Relaxed structures from a DFT study of a Si dangling bond (backed by two Ge and one Si) near the interface of HfO2/SiO2 on Si0.75Ge0.25(001) strained to Si

They can include metastable forms and reference structures, such as a clean host or a free molecule. Learned potentials proposed many of the starting structures, and made any amorphous part.

A reaction's end (Ge22H6Hf33NO130Si100, net moment 1 μB), relaxed in HSE06:
292
Lattice="10.8885 0 0 0 10.8885 0 1.0626 -0.3853 38.1647" pbc="T T T"
O 2.82 2.773 0.129
O 8.237 8.2 0.139
Si 4.044 3.846 0.233
Si 2.122 7.121 0.239
Si 9.461 9.268 0.193
Si 1.583 1.739 0.338
Si 4.121 9.453 0.297
Si 7.179 7.005 0.401
Si 7.484 1.789 0.509
Si 9.087 3.602 0.496
H 10.712 6.682 0.567
Si 0.167 7.991 1.4
Ge 2.789 0.041 1.562
Si 5.654 2.757 1.634
Si 3.079 5.525 1.634
Si 8.53 0.056 1.655
Ge 10.926 2.772 1.749
Ge 5.583 8.201 1.663
Ge 8.259 5.413 1.779
Si 4.259 1.37 2.956
Ge 1.526 4.245 2.975
Si 9.748 6.809 3.037
Si 1.488 9.488 2.976
Ge 7.019 9.635 2.991
Si 4.323 6.819 3.126
Si 9.755 1.315 3.187
Si 6.877 4.087 3.155
Ge 2.899 2.759 4.349
Si 5.591 0.051 4.386
Si 8.326 2.725 4.439
Si 2.892 8.204 4.382
Ge 8.367 8.19 4.405
Si 0.243 -0.041 4.47
Si 0.179 5.515 4.451
Si 5.626 5.479 4.532
Si 1.567 1.38 5.804
Si 6.953 1.38 5.761
Si 4.226 4.116 5.791
Si 9.714 4.103 5.792
Si 7.009 6.838 5.85
Si 1.545 6.863 5.765
Si 9.725 9.549 5.798
Si 4.266 9.556 5.777
Ge 5.587 2.731 7.148
Ge 8.332 0.024 7.152
Si 2.948 0.057 7.165
Si 11.076 2.738 7.166
Ge 2.881 5.492 7.172
Si 8.392 5.483 7.181
Si 5.628 8.204 7.183
Ge 11.051 8.162 7.179
Si 9.716 1.385 8.538
Ge 6.977 4.131 8.546
Ge 1.553 9.582 8.547
Si 4.273 1.38 8.591
Si 1.52 4.112 8.555
Si 4.291 6.829 8.557
Si 9.704 6.81 8.606
Si 6.987 9.545 8.569
Si 5.67 0.038 9.937
Si 11.015 0.012 9.913
Si 2.927 2.803 9.903
Si 5.61 5.479 9.948
Si 8.34 8.194 9.946
Ge 8.336 2.712 9.957
Si 11.076 5.457 9.953
Ge 2.941 8.188 9.964
Si 1.532 1.405 11.13
Si 9.683 4.126 11.289
Si 1.54 6.815 11.331
Si 6.964 6.839 11.287
Si 4.357 9.571 11.293
Si 6.98 1.35 11.401
Si 4.288 4.122 11.358
Si 9.676 9.552 11.353
Ge 2.939 0.117 12.506
Ge 11.036 2.665 12.545
Si 2.962 5.545 12.702
Ge 8.312 5.487 12.692
Si 11.074 8.188 12.68
Si 8.317 -0.019 12.798
Si 5.638 2.739 12.761
Ge 5.666 8.197 12.752
Ge 1.548 4.081 13.88
Si 1.628 9.6 13.869
Si 4.268 1.337 14.075
Si 9.749 1.321 14.064
Si 9.723 6.857 14.075
Si 6.964 4.109 14.154
Si 4.223 6.915 14.19
Ge 7.02 9.526 14.351
Si 2.622 2.507 15.229
Si 10.894 5.215 15.223
Si 0.53 0.179 15.293
Si 8.687 2.971 15.313
Si 3.242 8.774 15.343
Si 5.036 10.421 15.39
Si 5.828 5.759 15.451
Si 8.239 7.835 15.632
O 1.547 1.382 15.721
O 9.789 4.107 15.773
O 7.048 6.755 15.878
H 0.765 5.819 16.336
O 8.152 2.202 16.65
O 3.045 3.299 16.578
O 11.182 10.251 16.699
H 5.271 -0.038 16.798
O 2.463 8.657 16.812
O 5.122 5.396 16.872
O 8.89 8.066 17.124
Si 1.269 9.37 17.672
Si 2.58 3.38 18.123
O 6.459 3.53 18.062
Si 7.853 2.712 18.156
O 1.06 3.981 18.233
O 10.039 5.914 18.169
Si 5.309 4.641 18.28
Si 9.785 7.5 18.363
O 11.213 8.257 18.366
O 9.216 3.475 18.628
O 2.664 1.905 18.747
O 3.817 4.216 18.783
Si 10.495 4.488 18.809
O 1.959 10.268 18.824
O 7.47 1.488 19.112
O 5.943 5.561 19.452
Si 2.058 0.752 19.683
O 9.014 7.744 19.793
O 11.442 1.254 20.051
O 6.663 10.066 20.129
Si 7.529 0.538 20.405
O 10.708 4.71 20.38
O 9.121 0.245 20.607
O 2.922 0.569 21.026
Si 6.38 5.178 20.967
Si 10.383 1.017 21.22
O 7.819 4.52 21.244
Si 9.194 7.976 21.39
Hf 5.998 8.787 21.456
O 5.273 4.155 21.596
O 6.377 6.65 21.666
O 7.064 1.202 21.791
O 3.245 5.751 21.833
O 10.358 8.931 21.775
Hf 9.706 4.449 21.995
O 4.157 8.217 22.045
O 10.028 2.4 22.061
O 9.31 6.561 22.23
O 7.849 8.551 22.204
O 2.852 3.139 22.335
O 1.56 7.699 22.309
Si 3.884 4.362 22.36
O 11.037 0.265 22.498
Si 3.017 7.181 22.535
O 5.415 10.248 22.735
Hf 3.136 1.026 22.941
O 11.276 4.794 23.313
Hf 0.699 9.224 23.293
O 2.593 9.948 23.441
Hf 7.575 6.624 23.493
Hf 6.579 0.839 23.684
O 4.893 1.928 23.733
O 1.582 1.809 23.881
O 3.839 4.593 24.013
O 6.471 4.997 23.987
Hf 10.435 1.531 24.117
O 8.854 4.854 24.108
O 8.405 1.974 24.163
O 3.349 7.201 24.206
O 5.881 7.595 24.215
Hf 1.843 3.818 24.341
Hf 4.445 9.182 24.285
O 11.463 7.811 24.819
Hf 10.426 6.017 24.896
O 8.732 7.428 24.945
O 10.638 10.598 24.894
O 6.219 10.146 25.051
O 3.71 0.321 25.216
Hf 7.5 3.596 25.184
Hf 5.044 5.903 25.156
O 11.005 3.054 25.423
O 1.377 5.471 25.621
O 6.576 1.664 25.687
Hf 4.538 2.175 25.869
O 2.715 2.992 26.052
O 5.585 3.992 26.092
Hf 2.158 7.303 26.173
O 3.709 8.763 26.183
O 6.711 6.242 26.489
O 3.757 6.014 26.672
O 8.606 9.758 26.683
O 9.785 5.973 26.771
Hf 6.819 -0.257 26.915
Hf 8.302 7.569 26.942
O 1.456 0.76 27.007
O 1.278 9.104 27.025
Hf 10.526 10.415 26.951
O 7.991 3.732 27.078
Hf 3.016 10.458 27.061
O 9.933 1.444 27.207
Hf 0.938 2.694 27.327
O 4.695 0.875 27.499
O 6.508 8.793 27.699
Hf 6.523 4.896 28.065
O 1.949 6.886 28.231
O 9.976 7.913 28.174
O 7.263 1.129 28.339
O 10.388 3.895 28.381
O 2.249 3.764 28.481
Hf 8.879 2.473 28.56
O 4.923 3.656 28.626
Hf 3.383 5.45 28.656
O 8.024 6.165 28.721
Hf 9.954 5.836 28.906
O 5.232 6.366 29.004
O 2.753 9.713 29.019
O 10.626 10.308 29.024
Hf 0.829 8.49 29.134
Hf 5.611 1.875 29.369
O 0.928 1.843 29.517
Hf 5.798 8.307 29.534
O 7.317 3.455 29.587
O 5.422 10.452 29.781
O 3.746 1.489 30.055
O 11.052 6.908 30.266
O 9.268 1.823 30.435
Hf 2.359 2.945 30.368
O 2.906 5.074 30.536
O 7.418 8.27 30.517
Hf 3.631 10.343 30.647
Hf 10.9 0.454 30.746
O 9.552 4.572 30.999
O 4.401 8.434 30.991
O 0.884 9.319 31.042
O 5.873 2.47 31.404
Hf 7.957 3.216 31.596
O 1.957 0.82 31.765
O 1.086 3.65 31.836
Si 7.714 8.396 32.097
O 3.526 3.358 32.224
Si 10.589 4.406 32.226
O 7.079 4.888 32.295
Hf 11.143 7.806 32.287
O 9.889 0.051 32.429
O 2.385 7.179 32.38
O 9.151 7.786 32.373
Hf 2.511 5.151 32.613
O 7.478 9.919 32.555
Si 4.847 2.572 32.669
O 7.825 1.675 32.817
O 11.257 5.766 32.786
O 6.461 7.566 32.832
O 3.262 9.805 32.782
O 4.279 1.089 33.029
Si 8.443 0.226 33.111
Si 2.784 0.421 33.126
O 4.701 5.917 33.077
Hf 4.05 7.918 33.056
Si 6.343 5.931 33.237
O 9.85 3.494 33.349
O 5.449 3.284 34.008
O 11.184 8.679 34.076
O 2.026 0.607 34.5
O 2.435 5.197 34.584
O 8.359 0.074 34.739
O 7.056 5.952 34.698
O 3.382 7.637 34.924
O 11.642 2.766 35.071
Si 10.086 3.466 35.107
O 9.515 5.009 35.206
O 9.207 7.531 35.423
Si 2.02 1.845 35.548
O 3.548 2.43 35.493
Si 5.156 2.743 35.529
Si 10.733 8.133 35.511
O 8.857 2.509 35.559
Si 8.417 6.122 35.572
Si 2.43 6.476 35.559
Si 7.875 1.236 35.745
O 6.263 1.549 35.664
O 11.79 6.952 35.877
O 5.446 3.736 36.797
O 10.816 9.197 36.77
O 1.867 1.24 37.049
O 2.882 5.928 37.031
H 11.725 3.831 37.053
N 10.715 3.903 37.082
H 10.559 4.905 37.121
O 7.897 5.967 37.113
O 8.114 0.719 37.254
H 5.877 9.704 37.316
O 4.142 7.943 37.889
